Relaxed crystal structures

CNS2F5 (P-1), relaxed in r2SCAN+D4:
{"group": "P-1", "cell": {"a": 4.762, "b": 7.279, "c": 7.817, "alpha": 97.16, "beta": 90.16, "gamma": 90.39}, "sites": [["C", "2i", 0.1298, 0.4894, 0.2178], ["N", "2i", 0.2422, 0.6079, 0.1438], ["S", "2i", 0.0185, 0.6721, 0.7074], ["S", "2i", 0.3899, 0.8095, 0.228], ["F", "2i", 0.1321, 0.8615, 0.3546], ["F", "2i", 0.2429, 0.9112, 0.085], ["F", "2i", 0.3467, 0.2321, 0.8931], ["F", "2i", 0.4556, 0.2829, 0.6231], ["F", "2i", 0.4672, -0.0011, 0.6979]]}

CN2S2F2 (Fmm2), relaxed in r2SCAN+D4:
{"group": "Fmm2", "cell": {"a": 5.782, "b": 8.975, "c": 8.424}, "sites": [["S", "8c", 0, 0.1117, 0], ["N", "8c", 0, 0.1294, 0.1894], ["C", "4a", 0, 0, 0.2632], ["F", "4a", 0, 0, 0.4196], ["F", "4a", 0, 0, 0.7649]]}

NH4SF3 (P1), relaxed in r2SCAN+D4:
{"group": "P1", "cell": {"a": 4.397, "b": 4.544, "c": 5.781, "alpha": 74.12, "beta": 97.77, "gamma": 119.35}, "sites": [["N", "1a", 0, 0, 0], ["H", "1a", 0.1147, 0.2213, 0.0653], ["H", "1a", 0.121, 0.8488, 0.0709], ["H", "1a", 0.7387, 0.8564, 0.0438], ["H", "1a", 1.0269, 0.0734, 0.8175], ["S", "1a", 0.5139, 0.4785, 0.5062], ["F", "1a", 0.3242, 0.5979, 0.1652], ["F", "1a", 0.6807, 0.4187, 0.7873], ["F", "1a", 0.5129, -0.1767, 0.5371]]}

NH4SF3 (P1), relaxed in r2SCAN+rVV10:
{"group": "P1", "cell": {"a": 4.352, "b": 4.522, "c": 5.67, "alpha": 75.84, "beta": 96.33, "gamma": 118.7}, "sites": [["N", "1a", 0, 0, 0], ["H", "1a", 0.1124, 0.2224, 0.0671], ["H", "1a", 0.1212, 0.8494, 0.072], ["H", "1a", 0.7365, 0.8582, 0.0432], ["H", "1a", 0.0314, 0.0697, 0.8153], ["S", "1a", 0.5157, 0.476, 0.5076], ["F", "1a", 0.3226, 0.5987, 0.1692], ["F", "1a", 0.684, 0.4135, 0.7892], ["F", "1a", 0.505, 0.8126, 0.5532]]}

NH4SF3 (P-1), relaxed in r2SCAN+D4:
{"group": "P-1", "cell": {"a": 4.632, "b": 5.798, "c": 6.827, "alpha": 104.8, "beta": 96.98, "gamma": 101.69}, "sites": [["N", "2i", 0.2022, 0.2401, -0.1067], ["H", "2i", 0.4006, 0.2317, -0.0241], ["H", "2i", 0.0314, 0.2283, -0.0218], ["H", "2i", 0.2263, 0.4057, 0.8604], ["H", "2i", 0.1469, 0.0985, 0.76], ["S", "2i", 0.2486, 0.6986, 0.5744], ["F", "2i", 0.7517, 0.2652, 0.1083], ["F", "2i", 0.6085, 0.8158, 0.6581], ["F", "2i", 0.2959, 0.6703, 0.3308]]}

NH4SF3 (C2/m), relaxed in r2SCAN+D4:
{"group": "C2/m", "cell": {"a": 6.712, "b": 7.161, "c": 9.928, "beta": 93.47}, "sites": [["N", "4g", 0, 0.2375, 0], ["H", "8j", 0.0945, 0.1544, 0.0604], ["H", "8j", 0.9164, 0.3246, 0.0579], ["S", "4i", 0.5225, 0, 0.3155], ["F", "4i", 0.2767, 0, 0.1188], ["F", "4i", 0.6935, 0, 0.4379], ["F", "4i", 0.6797, 0, 0.196]]}

CNSF3 (Cmc21), relaxed in r2SCAN+D4:
{"group": "Cmc2_1", "cell": {"a": 6.327, "b": 8.894, "c": 6.66}, "sites": [["S", "4a", 0, 0.2592, 0], ["C", "4a", 0, 0.1052, 0.1607], ["N", "4a", 0, 1.0017, 0.2643], ["F", "4a", 0, 0.3937, 0.154], ["F", "8b", 0.2662, 0.2518, 0.0229]]}

NH4SF3 (P-1), relaxed in PBE+D3:
{"group": "P-1", "cell": {"a": 4.665, "b": 5.993, "c": 7.473, "alpha": 109.27, "beta": 98.48, "gamma": 99.36}, "sites": [["N", "2i", 0.1957, 0.2381, 0.9101], ["H", "2i", 0.4024, 0.2464, 0.9918], ["H", "2i", 0.0313, 0.2426, 0.9924], ["H", "2i", 0.208, 0.3902, 0.8705], ["H", "2i", 0.1386, 0.0811, 0.7885], ["S", "2i", 0.2247, 0.6933, 0.5903], ["F", "2i", 0.7611, 0.3059, 0.1123], ["F", "2i", 0.588, 0.8085, 0.6788], ["F", "2i", 0.2592, 0.7029, 0.3728]]}
